Relaxed crystal structures

Sr3Y4O9 (R32), relaxed in r2SCAN+rVV10:
{"group": "R32", "cell": {"a": 5.938, "c": 25.14}, "sites": [["Sr", "3a", 0, 0, 0], ["Sr", "6c", 0, 0, 0.4122], ["Y", "6c", 0, 0, 0.1553], ["Y", "6c", 0, 0, 0.2815], ["O", "9d", 0.4081, 0, 0], ["O", "18f", 0.015, 0.6068, 0.4436]]}

Sr3Sc4O9 (R32), relaxed in r2SCAN+rVV10:
{"group": "R32", "cell": {"a": 5.656, "c": 23.507}, "sites": [["Sr", "3a", 0, 0, 0], ["Sr", "6c", 0, 0, 0.416], ["Sc", "6c", 0, 0, 0.157], ["Sc", "6c", 0, 0, 0.2821], ["O", "9d", 0.4397, 0, 0], ["O", "18f", 0.0101, 0.5665, 0.4431]]}

Ra3Y4O9 (R32), relaxed in r2SCAN+rVV10:
{"group": "R32", "cell": {"a": 6.139, "c": 25.482}, "sites": [["Ra", "3a", 0, 0, 0], ["Ra", "6c", 0, 0, 0.4192], ["Y", "6c", 0, 0, 0.1573], ["Y", "6c", 0, 0, 0.2819], ["O", "9d", 0.4592, 0, 0], ["O", "18f", 0.0125, 0.5416, 0.4436]]}

Sr3Y4O9 (R3), relaxed in r2SCAN+rVV10:
{"group": "R3", "cell": {"a": 5.929, "c": 25.22}, "sites": [["Sr", "3a", 0, 0, 0.014], ["Sr", "3a", 0, 0, 0.4088], ["Sr", "3a", 0, 0, 0.5844], ["Y", "3a", 0, 0, 0.1523], ["Y", "3a", 0, 0, 0.8406], ["Y", "3a", 0, 0, 0.2775], ["Y", "3a", 0, 0, 0.7132], ["O", "9b", 0.403, -0.0033, -0.0041], ["O", "9b", 0.0081, 0.5946, 0.4364], ["O", "9b", 0.6168, 0.0202, 0.5493]]}

Ca3Y4O9 (R32), relaxed in r2SCAN+rVV10:
{"group": "R32", "cell": {"a": 5.779, "c": 24.942}, "sites": [["Ca", "3a", 0, 0, 0], ["Ca", "6c", 0, 0, 0.4093], ["Y", "6c", 0, 0, 0.1537], ["Y", "6c", 0, 0, 0.2811], ["O", "9d", 0.3854, 0, 0], ["O", "18f", 0.0172, 0.6357, 0.4434]]}

Ba3Y4O9 (R-3m), relaxed in r2SCAN+rVV10:
{"group": "R-3m", "cell": {"a": 6.086, "c": 25.509}, "sites": [["Ba", "3a", 0, 0, 0], ["Ba", "6c", 0, 0, 0.4156], ["Y", "6c", 0, 0, 0.1576], ["Y", "6c", 0, 0, 0.2812], ["O", "9e", 0.5, 0, 0], ["O", "18h", 0.1618, 0.8382, 0.7764]]}
